Relaxed structures: Fm-3m AcH2(111) on Fm-3m Au(111)

4 cells of AcH2(111) on 9 of Au(111), with [1-10] along [10-1]; the film is strained by +4.5% and +4.5% in the plane and −1.5% along its normal. The learned potential PET-MAD placed the film on the substrate, for up to three pairs of terminations. DFT then relaxed up to 6 Å on each side of the interface, with the rest of the substrate held and the rest of the film rigid, and the same atoms of each slab alone.

The interface (16 Ac, 45 Au and 32 H atoms), relaxed in r2SCAN+rVV10:
93
Lattice="8.722 0 0 -4.361 7.5535 0 0 0 38.4" pbc="T T F"
Au 0.001 1.676 7.667
Au 2.909 1.676 7.667
Au 5.816 1.676 7.667
Au -1.452 4.194 7.667
Au 1.455 4.194 7.667
Au 4.362 4.194 7.667
Au -2.906 6.712 7.667
Au 0.001 6.712 7.667
Au 2.909 6.712 7.667
Au 1.454 2.514 10.095
Au 4.361 2.514 10.095
Au 7.269 2.514 10.095
Au 0 5.032 10.095
Au 2.907 5.032 10.095
Au 5.815 5.032 10.095
Au -1.454 7.55 10.095
Au 1.454 7.55 10.095
Au 4.361 7.55 10.095
Au 1.454 0.839 12.466
Au 4.361 0.839 12.466
Au 7.268 0.839 12.466
Au 0 3.357 12.466
Au 2.907 3.357 12.466
Au 5.815 3.357 12.466
Au -1.454 5.875 12.466
Au 1.454 5.875 12.466
Au 4.361 5.875 12.466
Au 5.849 1.661 14.686
Au 0.083 1.648 14.776
Au 2.924 1.645 14.809
Au -1.395 4.205 14.823
Au 4.4 4.203 14.808
Au 0.024 6.662 14.824
Au 2.977 6.661 14.776
Au 1.497 4.174 14.898
Au -2.848 6.682 14.92
Au -1.379 2.422 17.024
Au 4.49 2.448 17.04
Au 1.578 7.543 17.025
Au -4.294 7.52 17.301
Au 1.543 2.446 17.368
Au -2.792 4.889 17.419
Au 3.019 5.001 17.367
Au -1.265 7.535 17.421
Au 0.103 4.981 17.461
Ac -0.687 2.973 19.908
Ac 3.61 2.955 19.907
Ac 1.446 6.667 19.908
Ac -2.889 6.707 19.973
H 5.821 1.678 20.559
H 1.47 1.687 20.656
H -0.706 5.446 20.681
H 3.638 5.441 20.656
H 3.648 0.422 21.047
H 7.993 0.423 20.961
H 1.463 4.194 20.953
H 5.822 4.188 21.048
H -0.709 2.935 22.483
H 3.637 2.939 22.48
H -2.898 6.713 22.536
H 1.468 6.705 22.484
Ac 1.474 1.671 23.218
Ac 5.828 1.675 23.175
Ac 3.654 5.447 23.217
Ac -0.713 5.452 23.224
H 3.646 0.416 23.988
H 8.007 0.416 23.988
H 1.465 4.193 23.988
H 5.826 4.193 23.988
H 1.467 1.676 25.733
H 5.828 1.676 25.733
H -0.714 5.453 25.733
H 3.647 5.453 25.733
Ac 3.65 0.418 26.473
Ac 8.011 0.418 26.473
Ac 1.469 4.195 26.473
Ac 5.83 4.195 26.473
H -0.71 2.94 27.335
H 3.651 2.94 27.335
H -2.891 6.717 27.335
H 1.47 6.717 27.335
H 3.642 0.422 29.065
H 8.003 0.422 29.065
H 1.462 4.199 29.065
H 5.823 4.199 29.065
Ac -0.713 2.939 29.828
Ac 3.648 2.939 29.828
Ac -2.893 6.716 29.828
Ac 1.468 6.716 29.828
H 1.466 1.683 30.528
H 5.827 1.683 30.528
H -0.715 5.46 30.528
H 3.646 5.46 30.528

The strained slab of Fm-3m AcH2(111) alone (16 Ac and 32 H atoms), relaxed in r2SCAN+rVV10:
48
Lattice="8.722 0 0 -4.361 7.5535 0 0 0 25.6" pbc="T T F"
H 3.674 0.397 7.005
H 8.035 0.397 7.006
H 1.493 4.174 7.007
H 5.854 4.174 7.006
Ac -0.684 2.912 7.879
Ac 3.677 2.913 7.879
Ac -2.865 6.689 7.879
Ac 1.496 6.689 7.879
H 1.5 1.651 8.523
H 5.861 1.651 8.523
H -0.68 5.428 8.523
H 3.681 5.428 8.523
H -0.686 2.913 10.321
H 3.675 2.912 10.321
H -2.867 6.689 10.321
H 1.494 6.689 10.321
Ac 1.5 1.651 11.109
Ac 5.86 1.651 11.109
Ac -0.681 5.427 11.109
Ac 3.68 5.427 11.109
H 3.666 0.399 11.939
H 8.027 0.399 11.939
H 1.486 4.175 11.939
H 5.847 4.175 11.939
H 1.487 1.658 13.683
H 5.848 1.658 13.683
H -0.693 5.435 13.683
H 3.668 5.435 13.683
Ac 3.67 0.4 14.424
Ac 8.031 0.4 14.424
Ac 1.49 4.177 14.424
Ac 5.851 4.177 14.424
H -0.69 2.922 15.286
H 3.672 2.922 15.286
H -2.87 6.699 15.286
H 1.491 6.699 15.286
H 3.663 0.404 17.015
H 8.024 0.404 17.015
H 1.482 4.181 17.015
H 5.843 4.181 17.015
Ac -0.692 2.922 17.778
Ac 3.669 2.922 17.778
Ac -2.873 6.698 17.778
Ac 1.488 6.698 17.778
H 1.487 1.665 18.478
H 5.848 1.665 18.478
H -0.694 5.442 18.478
H 3.667 5.442 18.478
